Relaxed surfaces of InBrCl2 (Cccm)

Miller indices refer to the conventional cell with roughly a = 7.4 Å, b = 10.4 Å, c = 23.0 Å. A slab's termination, or an adsorbate's site, needn't be the most stable one. Unless it was free, the lattice is the bulk crystal's, which may come from another functional.

A (111) slab (16 Br, 32 Cl and 16 In atoms), relaxed in r2SCAN+rVV10:
64
Lattice="6.4047 0 0 2.0493 23.7945 0 0 0 27.9635" pbc="T T F"
Cl 5.331 6.435 7.072
Br 2.989 9.083 8.116
Cl 6.106 23.493 8.615
Cl 6.145 11.109 8.666
In 4.25 6.878 9.077
Cl 2.942 12.673 9.114
Br 1.977 2.582 9.625
Br 6.258 14.677 9.559
In 4.063 10.578 10.006
Cl 5.183 4.695 10.113
Cl 2.127 6.186 10.191
Cl 2.949 16.6 10.247
In 7.272 12.411 10.54
In 3.204 0.39 10.657
Cl 6.144 18.183 10.692
Br 5.251 8.336 10.98
Br 3.002 20.155 11.152
In 3.129 4.141 11.415
Cl 2.016 10.333 11.481
In 7.267 16.088 11.587
Cl 6.188 22.082 11.841
Cl 5.192 11.874 11.882
Cl 3.15 23.66 11.887
In 4.065 17.912 12.116
Br 4.396 1.935 12.376
Br 1.857 13.822 12.577
Cl 1.129 3.898 12.935
Cl 5.187 15.824 13.019
In 4.091 21.59 13.113
Cl 4.101 5.472 13.367
Cl 1.985 17.39 13.469
Br 1.047 7.545 13.836
Br 5.101 19.344 14.127
Cl 4.163 9.5 14.495
Cl 2.047 21.417 14.596
In 2.057 5.3 14.85
Cl 0.961 11.065 14.945
Cl 5.019 22.992 15.028
Br 4.291 13.067 15.387
Br 6.107 1.16 15.587
In 2.083 8.978 15.847
Cl 2.998 3.23 16.076
Cl 6.365 4.807 16.123
Cl 7.361 15.016 16.081
In 5.286 10.801 16.376
Cl 4.132 16.556 16.483
In 3.019 22.748 16.549
Br 3.146 6.734 16.812
Br 7.302 18.553 16.983
In 0.894 2.705 17.306
Cl 6.409 8.707 17.272
In 5.281 14.478 17.423
Cl 3.199 10.289 17.716
Cl 4.021 20.703 17.772
Cl 7.369 22.194 17.85
In 2.085 16.312 17.957
Br 2.122 0.513 18.338
Br 6.294 12.212 18.404
Cl 3.206 14.217 18.85
In 1.898 20.011 18.887
Cl 6.447 3.397 19.349
Cl 6.408 15.78 19.298
Br 3.159 17.806 19.847
Cl 7.222 20.455 20.891

A (110) slab (16 Br, 32 Cl and 16 In atoms), relaxed in r2SCAN+rVV10 with the first 20 atoms held:
64
Lattice="6.4047 0 0 0 23.0078 0 0 0 26.5424" pbc="T T F"
In 0 3.835 11.736
In 0 7.669 11.736
In 3.202 9.585 11.736
In 3.202 13.423 11.736
In 0 15.339 11.736
In 0 19.173 11.736
Cl 4.364 3.682 13.238
Br 1.082 5.752 13.245
Cl 4.329 7.822 13.19
Cl 1.119 9.442 13.174
Cl 1.119 13.566 13.174
Cl 4.329 15.186 13.19
Br 1.082 17.256 13.245
Cl 4.364 19.326 13.238
Br 4.212 0 13.327
Cl 1.004 2.062 13.257
Br 4.196 11.504 13.304
Cl 1.004 20.946 13.257
In 5.38 1.919 14.77
In 5.38 21.089 14.77
Cl 1.497 3.198 6.79
Cl 1.497 19.81 6.79
Br 6.02 0 7.289
In 0.932 1.916 8.633
In 0.932 21.092 8.633
Br 2.429 0 9.667
Cl 5.378 2.088 10.155
Br 5.33 5.742 10.22
Br 2.201 11.504 10.172
Br 5.33 17.266 10.22
Cl 5.378 20.92 10.155
Cl 2.034 3.587 10.284
Cl 2.074 7.82 10.288
Cl 5.282 9.434 10.298
Cl 5.282 13.573 10.298
Cl 2.074 15.187 10.288
Cl 2.034 19.421 10.284
Br 0.132 0 16.219
Cl 3.317 2.068 16.184
Br 0.198 11.504 16.217
Cl 3.317 20.939 16.184
Br 3.197 5.787 16.311
Cl 0.034 7.841 16.336
Cl 0.034 15.166 16.336
Br 3.197 17.221 16.311
Cl 3.263 9.435 16.356
Cl 3.263 13.573 16.356
Cl 6.354 3.59 16.472
Cl 6.354 19.417 16.472
In 4.227 3.888 17.761
In 4.392 7.694 17.826
In 1.183 9.593 17.795
In 1.183 13.415 17.795
In 4.392 15.314 17.826
In 4.227 19.12 17.761
Cl 5.511 9.479 19.238
Cl 5.511 13.529 19.238
Br 5.47 5.768 19.27
Cl 2.309 7.846 19.261
Cl 2.309 15.162 19.261
Br 5.47 17.24 19.27
Br 2.203 11.504 19.353
Cl 3.198 2.893 19.587
Cl 3.198 20.115 19.587

A (101) slab (24 Br, 48 Cl and 24 In atoms), relaxed in r2SCAN+rVV10:
96
Lattice="10.4063 0 0 0 24.1898 0 0 0 24.9756" pbc="T T F"
Br 2.592 1.05 7.23
Br 5.3 7.115 7.203
Br 2.611 13.145 7.23
Br 10.31 19.21 7.203
Cl 7.376 4.069 7.475
Cl 0.519 10.092 7.511
Cl 8.233 16.163 7.475
Cl 4.684 22.187 7.511
Cl 2.945 4.548 8.166
Cl 4.943 10.596 8.178
Cl 2.258 16.643 8.166
Cl 0.261 22.691 8.178
In 5.412 4.744 8.52
In 10.197 16.839 8.52
In 2.481 10.771 8.555
In 2.722 22.866 8.555
In 2.665 2.378 9.514
In 5.25 8.419 9.501
In 2.538 14.473 9.514
In 10.359 20.514 9.501
Cl 0.151 2.551 9.586
Cl 7.767 8.658 9.564
Cl 5.052 14.646 9.586
Cl 7.842 20.753 9.564
Cl 5.163 2.464 9.676
Cl 2.752 8.462 9.683
Cl 0.04 14.559 9.676
Cl 2.451 20.557 9.683
Br 7.692 0.004 10.722
Br 0.005 6.052 10.718
Br 7.917 12.099 10.722
Br 5.198 18.147 10.718
Br 5.416 6.035 10.773
Br 2.444 12.078 10.794
Br 10.194 18.129 10.773
Br 2.759 24.173 10.794
Cl 2.57 3.551 11.781
Cl 5.313 9.587 11.76
Cl 2.633 15.646 11.781
Cl 10.297 21.682 11.76
Cl 7.918 3.47 11.864
In 0.042 3.657 11.884
Cl 10.372 9.541 11.909
In 7.839 9.708 11.887
Cl 7.692 15.565 11.864
In 5.161 15.752 11.884
Cl 5.238 21.636 11.909
In 7.771 21.803 11.887
In 7.839 1.234 13.089
Cl 10.372 1.401 13.066
In 0.042 7.285 13.092
Cl 7.918 7.472 13.112
In 7.771 13.329 13.089
Cl 5.238 13.496 13.066
In 5.161 19.379 13.092
Cl 7.692 19.567 13.112
Cl 5.313 1.355 13.215
Cl 2.57 7.391 13.194
Cl 10.297 13.45 13.215
Cl 2.633 19.486 13.194
Br 5.416 4.907 14.203
Br 2.759 10.958 14.182
Br 10.194 17.002 14.203
Br 2.444 23.053 14.182
Br 0.005 4.89 14.258
Br 7.692 10.937 14.254
Br 5.198 16.985 14.258
Br 7.917 23.032 14.254
Cl 2.752 2.48 15.293
Cl 5.163 8.478 15.299
Cl 2.451 14.575 15.293
Cl 0.04 20.573 15.299
Cl 7.767 2.283 15.412
Cl 0.151 8.391 15.39
Cl 7.842 14.378 15.412
Cl 5.052 20.486 15.39
In 5.25 2.523 15.475
In 2.665 8.564 15.462
In 10.359 14.617 15.475
In 2.538 20.659 15.462
In 2.481 0.171 16.421
In 2.722 12.266 16.421
In 5.412 6.198 16.456
In 10.197 18.292 16.456
Cl 4.943 0.346 16.797
Cl 2.945 6.394 16.809
Cl 0.261 12.441 16.797
Cl 2.258 18.489 16.809
Cl 0.519 0.85 17.465
Cl 7.376 6.873 17.5
Cl 4.684 12.945 17.465
Cl 8.233 18.968 17.5
Br 2.592 9.892 17.746
Br 2.611 21.987 17.746
Br 5.3 3.827 17.772
Br 10.31 15.922 17.772

A (100) slab (24 Br, 48 Cl and 24 In atoms), relaxed in r2SCAN+rVV10:
96
Lattice="10.4063 0 0 0 23.0078 0 0 0 29.2502" pbc="T T F"
Br 2.593 0 7.205
Cl 4.482 3.088 8.127
Cl 4.482 19.92 8.127
Cl 0.25 2.109 8.963
Cl 0.25 20.898 8.963
In 2.726 1.912 9.086
Br 0.007 5.764 9.11
Br 0.007 17.244 9.11
In 2.726 21.095 9.086
Cl 8.288 8.533 10.334
Cl 8.288 14.475 10.334
Cl 2.325 7.93 10.841
Cl 2.325 15.078 10.841
Br 3.132 0 10.854
Br 7.611 0 10.867
Cl 7.899 3.624 10.866
In 0.02 3.809 10.88
Br 2.646 11.504 10.943
In 0.02 19.199 10.88
Cl 7.899 19.384 10.866
Cl 2.515 3.644 11.005
Cl 2.515 19.364 11.005
In 10.275 7.613 11.11
In 10.275 15.394 11.11
Cl 10.324 1.978 12.643
Cl 10.324 21.03 12.643
In 7.796 1.902 12.737
Cl 5.106 9.396 12.747
Cl 5.106 13.612 12.747
In 7.796 21.106 12.737
Cl 5.271 2.088 12.823
Br 5.271 5.739 12.756
Br 10.297 5.675 12.837
In 2.588 9.592 12.802
In 2.588 13.416 12.802
Br 5.271 17.269 12.756
Br 10.297 17.333 12.837
Cl 5.271 20.919 12.823
Cl 0.091 9.451 12.902
Cl 0.091 13.557 12.902
Br 2.607 0 14.581
Br 7.868 0 14.598
Cl 7.757 3.649 14.598
In 5.229 7.652 14.596
Cl 2.695 7.759 14.565
Cl 2.695 15.249 14.565
In 5.229 15.356 14.596
Cl 7.757 19.359 14.598
Cl 2.695 3.745 14.685
In 5.229 3.852 14.654
Cl 7.757 7.855 14.652
Br 2.607 11.504 14.669
Br 7.868 11.504 14.653
Cl 7.757 15.153 14.652
In 5.229 19.155 14.654
Cl 2.695 19.263 14.685
Cl 0.091 2.053 16.348
Cl 0.091 20.955 16.348
In 2.588 1.912 16.448
Br 10.297 5.829 16.413
Cl 5.271 9.415 16.428
Cl 5.271 13.592 16.428
Br 10.297 17.179 16.413
In 2.588 21.096 16.448
Cl 5.106 2.108 16.503
Br 5.271 5.765 16.495
In 7.796 9.602 16.514
In 7.796 13.406 16.514
Br 5.271 17.243 16.495
Cl 5.106 20.9 16.503
Cl 10.324 9.526 16.607
Cl 10.324 13.482 16.607
In 10.275 3.89 18.14
In 10.275 19.117 18.14
Cl 2.515 7.86 18.245
Cl 2.515 15.148 18.245
Br 2.646 0 18.307
Cl 2.325 3.574 18.409
In 0.02 7.695 18.37
Cl 7.899 7.88 18.385
Br 3.132 11.504 18.396
Br 7.611 11.504 18.383
Cl 7.899 15.128 18.385
In 0.02 15.313 18.37
Cl 2.325 19.434 18.409
Cl 8.288 2.971 18.917
Cl 8.288 20.037 18.917
Br 0.007 5.74 20.14
Br 0.007 17.268 20.14
In 2.726 9.592 20.164
In 2.726 13.416 20.164
Cl 0.25 9.395 20.287
Cl 0.25 13.613 20.287
Cl 4.482 8.416 21.123
Cl 4.482 14.592 21.123
Br 2.593 11.504 22.045

A (201) slab (24 Br, 48 Cl and 24 In atoms), relaxed in r2SCAN+rVV10 with the first 56 atoms held:
96
Lattice="10.4063 0 0 5.2032 23.3089 0 0 0 29.2699" pbc="T T F"
Br 5.203 6.573 11.412
In 10.406 20.122 11.709
Cl 12.94 20.278 11.704
Cl 7.873 20.268 11.763
Cl 10.477 10.225 11.947
Cl 5.132 10.21 12.039
In 2.602 10.359 12.016
Br 2.494 0.596 12.337
Br 7.912 0.601 12.309
In 13.008 14.147 12.631
Cl 10.477 14.295 12.608
Cl 5.132 14.28 12.7
Cl 2.669 4.228 12.943
Cl 7.737 4.238 12.884
In 5.203 4.384 12.938
Br 10.406 17.932 13.234
Br 5.203 17.929 13.256
Cl 2.669 8.324 13.547
In 5.203 8.168 13.552
Cl 7.737 8.314 13.606
Cl 10.336 21.58 13.79
Cl 5.274 21.566 13.882
In 7.805 21.714 13.859
Br 7.912 11.951 14.18
Br 12.901 11.956 14.152
In 2.602 2.193 14.474
Cl 5.132 2.342 14.451
Cl 10.477 2.327 14.543
Cl 13.076 15.593 14.727
Cl 7.737 15.583 14.786
In 5.203 15.739 14.781
Br 5.203 5.979 15.077
Br 10.406 5.975 15.099
In 5.203 19.523 15.395
Cl 7.737 19.679 15.39
Cl 13.076 19.67 15.449
Cl 5.274 9.627 15.633
Cl 10.336 9.612 15.725
In 7.805 9.76 15.702
Br 2.709 0.002 15.996
Br 7.698 -0.002 16.024
In 7.805 13.549 16.317
Cl 5.274 13.697 16.294
Cl 10.336 13.682 16.386
Cl 2.534 3.639 16.57
Cl 7.873 3.63 16.629
In 10.406 3.786 16.624
Br 5.203 17.334 16.92
Br 10.406 17.33 16.942
In 10.406 7.57 17.238
Cl 7.873 7.726 17.234
Cl 2.534 7.716 17.292
Cl 5.132 20.982 17.477
In 13.008 21.116 17.545
Cl 10.477 20.967 17.568
Br 7.698 11.358 17.839
Br 10.579 7.051 7.806
Br 7.644 1.232 8.642
Cl 2.308 4.19 8.745
Cl 8.146 4.759 9.135
Cl 14.923 21.546 9.115
Cl 8.3 9.551 9.302
In 10.632 4.946 9.463
Br 10.434 18.55 9.565
Cl 2.412 9.023 9.827
In 10.341 8.645 9.954
Cl 8.39 15.574 10.142
Cl 10.563 22.103 10.073
In 13.045 22.356 10.221
Br 13.125 12.548 10.494
In 7.814 2.811 10.766
Cl 5.3 2.979 10.824
Cl 10.322 2.845 10.885
Cl 12.819 16.096 10.947
In 10.337 16.37 11.139
Br 10.445 6.545 11.54
Br 3.22 11.261 18.037
In 7.757 1.559 18.119
Cl 10.241 1.83 18.28
Cl 12.95 14.867 18.349
Cl 7.92 14.959 18.439
In 10.456 15.106 18.475
Br 10.408 5.392 18.769
In 10.375 18.871 19.037
Cl 5.861 2.362 19.196
Cl 12.847 19.148 19.21
Cl 10.551 8.99 19.371
In 2.635 9.107 19.459
Br 13.172 22.685 19.683
In 13.056 12.892 20.03
Cl 10.577 13.058 20.024
Cl 8.46 19.64 20.103
Cl 4.22 7.694 20.395
Br 10.534 16.657 20.605
Cl 4.259 13.961 21.312
Br 2.419 10.72 21.591

A (011) slab (24 Br, 48 Cl and 24 In atoms), relaxed in r2SCAN+rVV10 with the first 32 atoms held:
96
Lattice="7.4692 0 0 0 25.2517 0 0 0 26.992" pbc="T T F"
Cl 5.648 6.196 11.911
Cl 3.705 12.515 11.917
Cl 5.555 18.822 11.911
Cl 0.03 25.141 11.917
Cl 1.821 6.138 12.04
Cl 0.03 12.459 12.04
Cl 1.914 18.764 12.04
Cl 3.705 25.085 12.04
In 1.867 1.468 12.705
In 0 7.783 12.706
In 1.867 14.094 12.705
In 3.735 20.409 12.706
Br 3.72 3.26 13.398
Br 0.014 15.886 13.398
Br 1.856 9.529 13.496
Br 5.613 9.529 13.496
Br 1.878 22.155 13.496
Br 5.591 22.155 13.496
Br 0.014 3.172 13.594
Br 3.72 15.798 13.594
In 1.867 4.965 14.287
In 0 11.276 14.286
In 1.867 17.591 14.287
In 3.735 23.902 14.286
Cl 1.914 0.295 14.952
Cl 0.03 6.599 14.952
Cl 1.821 12.921 14.952
Cl 3.705 19.225 14.952
Cl 5.555 0.237 15.081
Cl 3.705 6.543 15.075
Cl 5.648 12.862 15.081
Cl 0.03 19.169 15.075
Cl 4.292 2.83 6.275
Cl 6.912 15.456 6.275
Cl 1.967 8.83 6.658
Cl 1.768 21.455 6.658
Cl 0.163 2.058 7.354
Cl 5.438 8.312 7.357
Cl 3.571 14.684 7.354
Cl 5.766 20.937 7.357
In 5.635 3.564 8.018
In 5.569 16.19 8.018
In 3.48 9.807 8.128
In 0.254 22.433 8.128
Br 7.396 5.439 8.472
Br 5.349 11.63 8.488
Br 3.808 18.064 8.472
Br 5.854 24.256 8.488
Br 1.709 11.719 8.83
Br 2.026 24.345 8.83
Br 3.745 5.294 8.934
Br 7.459 17.92 8.934
In 0.117 0.781 9.511
In 5.557 7.104 9.544
In 3.617 13.407 9.511
In 5.647 19.73 9.544
Cl 5.602 2.288 10.148
Cl 5.602 14.914 10.148
Cl 3.683 8.71 10.333
Cl 7.409 8.668 10.322
Cl 0.051 21.336 10.333
Cl 3.795 21.294 10.322
Cl 1.821 2.445 10.385
Cl 1.913 15.071 10.385
Cl 1.913 3.987 16.607
Cl 1.821 16.613 16.607
Cl 3.683 10.349 16.659
Cl 7.409 10.39 16.67
Cl 0.051 22.975 16.659
Cl 3.795 23.016 16.67
Cl 5.602 4.145 16.844
Cl 5.602 16.771 16.844
In 5.557 11.954 17.448
In 5.647 24.58 17.448
In 3.617 5.652 17.48
In 0.117 18.278 17.48
Br 7.459 1.139 18.058
Br 3.745 13.765 18.058
Br 1.709 7.34 18.162
Br 2.026 19.966 18.162
Br 3.808 0.994 18.52
Br 5.349 7.428 18.504
Br 7.396 13.62 18.52
Br 5.854 20.054 18.504
In 3.48 9.251 18.864
In 0.254 21.877 18.864
In 5.569 2.869 18.974
In 5.635 15.495 18.974
Cl 3.571 4.375 19.638
Cl 5.438 10.747 19.635
Cl 0.163 17.001 19.638
Cl 5.766 23.373 19.635
Cl 1.967 10.229 20.334
Cl 1.768 22.855 20.334
Cl 6.912 3.602 20.717
Cl 4.292 16.228 20.717

A (113) slab (24 Br, 48 Cl and 24 In atoms), relaxed in r2SCAN+rVV10:
96
Lattice="6.4047 0 0 -0.2567 29.3384 0 0 0 28.8005" pbc="T T F"
Br 3.608 1.073 5.996
Cl 2.416 7.745 6.848
Cl 1.082 4.152 7.24
Cl 5.01 22.588 7.409
In 2.468 2.242 7.813
Br 3.433 19.252 7.897
Cl 1.858 23.683 8.087
Cl 0.453 0.717 8.412
Br 4.306 4.324 8.392
In 2.514 6.124 8.482
Cl 6.097 14.367 8.67
In 3.028 21.544 8.681
Br 4.448 11.037 9.007
Cl 2.943 15.464 9.405
Br 5.18 25.702 9.394
In 6.194 23.231 9.519
Cl 0.819 20.95 9.805
In 4.097 13.298 9.895
Cl 0.603 6.161 10.025
Cl 3.253 1.514 10.054
Cl 3.731 7.343 10.45
Br -0.063 17.451 10.695
Cl 1.805 27.54 10.716
In 0.864 14.956 10.805
Cl 4.134 22.306 10.765
In 1.059 0.534 10.873
Cl 1.893 12.671 11.037
Br 6.246 2.888 11.155
Cl 5.141 28.663 11.669
Br 0.971 23.97 11.788
In -0.19 26.363 11.769
Cl 5.191 14.009 12.003
In 1.955 6.784 12.129
Br 0.91 9.227 12.079
Cl 3.006 19.048 12.112
Cl 3.001 4.449 12.323
Cl 4.153 25.538 13.021
In 0.917 18.034 13.116
Cl 6.18 20.309 13.126
Br 1.946 15.58 13.165
Br 2.034 0.938 13.354
Cl 0.015 5.761 13.425
Cl 4.106 10.857 13.423
In 1.006 3.407 13.478
Cl 0.793 26.766 14.074
Cl 5.246 17.234 14.332
Br 3.194 7.425 14.39
In 2.029 9.833 14.432
In 4.119 19.506 14.368
Br 2.954 21.913 14.411
Cl 0.902 12.105 14.469
Cl 5.355 2.573 14.726
In 5.142 25.932 15.322
Cl 2.042 18.482 15.378
Cl 6.133 23.577 15.376
Br 4.114 28.4 15.447
Br 4.202 13.758 15.636
Cl -0.032 9.029 15.675
In 5.231 11.305 15.684
Cl 1.995 3.801 15.779
Cl 3.147 24.889 16.478
Cl 3.142 10.291 16.689
Br 5.238 20.111 16.722
In 4.193 22.554 16.672
Cl 0.957 15.33 16.798
In 6.338 2.975 17.031
Br 5.177 5.368 17.012
Cl 1.007 0.676 17.131
Br -0.098 26.451 17.645
Cl 4.255 16.668 17.763
In 5.089 28.805 17.927
Cl 2.014 7.032 18.035
In 5.284 14.382 17.995
Cl 4.343 1.798 18.084
Br 6.211 11.887 18.105
Cl 2.417 21.995 18.351
Cl 2.895 27.825 18.746
Cl 5.545 23.177 18.776
In 2.051 16.04 18.906
Cl 5.329 8.388 18.995
In -0.046 6.108 19.281
Br 0.968 3.636 19.407
Cl 3.205 13.875 19.396
Br 1.7 18.301 19.793
In 3.12 7.795 20.12
Cl 0.051 14.971 20.13
In 3.634 23.215 20.319
Br 1.842 25.015 20.408
Cl 5.695 28.621 20.389
Cl 4.29 5.655 20.713
Br 2.715 10.087 20.903
In 3.68 27.096 20.987
Cl 1.138 6.75 21.392
Cl 5.066 25.187 21.56
Cl 3.732 21.594 21.952
Br 2.54 28.266 22.805

A (123) slab (48 Br, 96 Cl and 48 In atoms), relaxed in r2SCAN+rVV10 with the first 96 atoms held:
192
Lattice="18.2058 0 0 -0.1806 26.3326 0 0 0 29.4007" pbc="T T F"
Cl 10.623 0.81 12.738
Cl 10.563 7.389 12.727
Cl 1.354 14.002 12.691
Cl 10.424 20.572 12.698
Cl 1.363 0.779 12.792
In 5.993 0.919 12.834
Br 13.614 3.162 12.751
In 12.032 5.311 12.836
Cl 1.334 7.352 12.795
In 5.948 7.504 12.835
Br 4.425 9.695 12.841
Br 13.51 9.701 12.83
In 11.987 11.892 12.835
Cl 16.553 12.061 12.846
Cl 10.452 13.92 12.839
In 15.006 14.085 12.834
Br 13.547 16.32 12.765
In 2.839 18.477 12.836
Cl 7.392 18.643 12.831
Cl 1.292 20.501 12.825
In 5.858 20.67 12.835
Br 4.335 22.861 12.841
Br 13.42 22.867 12.83
In 11.896 25.058 12.835
Br 4.412 3.068 12.919
Cl 7.402 5.42 12.933
Cl 16.662 5.451 12.878
Br 4.298 16.242 12.905
Cl 7.282 25.173 12.943
Cl 16.511 25.211 12.876
Cl 7.421 11.99 12.973
Cl 16.491 18.561 12.979
Br 7.575 2.123 14.616
Cl 4.524 6.351 14.592
Cl 13.521 12.964 14.556
Br 7.508 15.282 14.631
Cl 4.385 19.534 14.563
Cl 4.404 26.104 14.603
In 5.993 4.272 14.701
Cl 10.623 4.412 14.743
Cl 13.501 6.313 14.66
In 18.115 6.466 14.701
Br 7.471 8.663 14.695
Br 16.592 8.657 14.706
In 5.948 10.854 14.7
Cl 10.514 11.023 14.711
Cl 4.414 12.881 14.704
In 8.967 13.047 14.7
In 15.006 17.439 14.701
Cl 1.354 17.605 14.697
Cl 13.459 19.463 14.69
In 18.025 19.632 14.701
Br 7.381 21.829 14.695
Br 16.502 21.823 14.706
In 5.858 24.02 14.7
Cl 10.473 24.173 14.741
Cl 13.35 26.073 14.658
In 17.98 26.213 14.7
Br 16.579 2.03 14.784
Cl 1.363 4.382 14.798
Cl 1.382 10.952 14.838
Br 16.465 15.204 14.77
Cl 10.452 17.522 14.845
Cl 1.243 24.135 14.808
Cl 7.483 11.925 16.421
Cl 16.553 18.495 16.428
Br 1.537 1.085 16.482
Cl 7.462 5.275 16.525
Cl 16.692 5.313 16.457
Br 1.47 14.243 16.496
Cl 7.311 25.035 16.523
Cl 16.572 25.066 16.468
Br 10.54 0.992 16.649
In 18.161 3.234 16.566
Cl 4.585 3.374 16.608
In 12.077 5.428 16.566
Br 1.433 7.624 16.56
Br 10.554 7.618 16.571
In 18.115 9.815 16.565
Cl 4.476 9.984 16.576
Cl 16.581 11.843 16.569
In 2.929 12.009 16.565
Br 10.427 14.166 16.635
In 8.967 16.4 16.566
Cl 13.521 16.566 16.562
Cl 7.421 18.425 16.555
In 11.987 18.594 16.566
Br 1.343 20.791 16.56
Br 10.463 20.785 16.571
In 18.025 22.982 16.565
Cl 4.434 23.134 16.606
In 11.942 25.175 16.565
Cl 13.531 3.344 16.663
Cl 13.55 9.914 16.703
Cl 4.414 16.484 16.71
Cl 13.411 23.097 16.674
Cl 18.124 2.818 6.834
Cl 18.013 9.461 6.807
Cl 16.317 21.719 7.314
Br 14.939 18.296 7.992
Cl 1.642 21.794 8.022
Cl 12.097 1.905 8.715
Cl 12.145 8.508 8.712
In 14.909 20.504 9.049
Cl 13.396 22.485 9.012
In 17.946 22.644 9.04
Br 16.544 24.854 9.014
In 18.167 2.941 9.144
In 18.039 9.599 9.117
Br 16.507 5.094 9.237
Br 16.424 11.773 9.152
Cl 1.146 14.169 9.224
Cl 10.36 20.729 9.245
Cl 1.477 0.843 9.341
Cl 1.34 7.503 9.312
Cl 4.605 13.993 10.061
Br 9.335 17.275 10.075
Cl 5.891 0.804 10.517
Cl 5.836 7.351 10.517
Cl 16.646 1.727 10.7
Cl 16.558 8.421 10.743
Cl 16.682 21.228 10.684
Br 1.523 4.192 10.815
Br 1.397 10.827 10.818
Br 1.503 17.381 10.769
Cl 7.297 21.387 10.83
In 17.96 12.972 10.929
In 12.054 1.966 11.032
In 18.071 6.341 10.951
In 12.002 8.554 11.027
Br 10.428 10.727 11.03
Cl 16.46 15.01 10.999
In 2.785 15.097 10.991
In 8.942 19.509 11.009
Cl 13.443 19.731 11.023
In 11.912 21.718 10.952
Br 1.203 23.785 11.039
Br 10.392 23.921 10.961
In 18.006 26.008 10.965
Br 10.415 4.108 11.113
Cl 13.452 13.024 11.114
Cl 4.3 19.635 11.123
Cl 13.476 6.432 11.15
Cl 13.368 26.194 11.158
Cl 10.605 4.292 18.242
Br 13.739 0.045 18.287
Cl 1.467 10.851 18.278
Cl 10.521 17.462 18.286
Cl 10.497 24.054 18.251
In 12.1 2.187 18.369
In 5.968 4.478 18.436
Br 13.581 6.565 18.44
Br 4.565 6.701 18.361
In 12.061 8.767 18.448
Cl 10.53 10.755 18.378
In 15.031 10.977 18.392
In 2.982 15.389 18.409
Cl 7.513 15.476 18.401
Br 13.546 19.759 18.37
In 11.971 21.932 18.374
In 5.903 24.145 18.449
In 6.013 17.514 18.472
Cl 16.677 9.099 18.571
Br 4.265 13.105 18.632
Br 4.371 19.659 18.583
Br 4.245 26.294 18.586
Cl 7.508 2.426 18.701
Cl 7.291 9.258 18.716
Cl 7.415 22.065 18.658
Cl 0.057 3.349 18.884
Cl -0.068 23.135 18.883
Br 14.639 13.211 19.326
Cl 1.163 16.493 19.34
Cl 4.471 3.31 20.059
Cl 4.428 22.983 20.089
Cl 13.613 9.757 20.155
Cl 4.621 16.316 20.177
Br 7.549 18.713 20.248
Br 7.467 25.392 20.163
In 5.987 1.212 20.257
In 5.935 20.887 20.283
Br 7.429 5.632 20.387
In 6.028 7.842 20.361
Cl 10.577 8.001 20.389
In 9.064 9.981 20.351
Cl 12.057 2.248 20.685
Cl 11.828 21.978 20.689
Cl 4.125 8.692 21.378
Br 9.035 12.19 21.409
Cl 7.657 8.767 22.087
Cl 6.03 1.335 22.567
Cl 5.96 21.025 22.594

A (001) slab (8 Br, 16 Cl and 8 In atoms), relaxed in r2SCAN+rVV10:
32
Lattice="6.4047 0 0 -2.0493 6.068 0 0 0 37.3478" pbc="T T F"
Br 4.314 6.028 6.642
In 4.338 6.057 9.085
Cl 4.328 1.519 9.278
Cl 0.007 4.543 9.278
Cl 1.031 1.523 10.746
Cl 3.307 4.531 10.762
In 5.374 3.028 10.984
Br 4.221 1.59 12.918
Br 0.129 4.464 12.915
In 5.38 3.027 14.841
Cl 1.005 1.513 14.983
Cl 3.35 4.541 14.987
Cl 4.367 1.496 16.607
Cl -0.007 4.56 16.603
In -2.047 6.062 16.758
Br 1.088 1.504 18.671
Br 3.278 4.556 18.677
In -2.043 6.067 20.59
Cl 4.336 1.452 20.741
Cl 0.033 4.616 20.745
Cl 1.125 1.441 22.36
Cl 3.243 4.631 22.365
In 3.209 0.002 22.506
Br 4.2 1.56 24.429
Br 0.167 4.518 24.432
In 3.206 0.008 26.363
Cl 1.121 1.485 26.586
Cl 3.242 4.604 26.602
Cl 4.301 1.482 28.07
Cl 0.053 4.608 28.07
In 0.005 0.02 28.262
Br 0.024 0.052 30.706
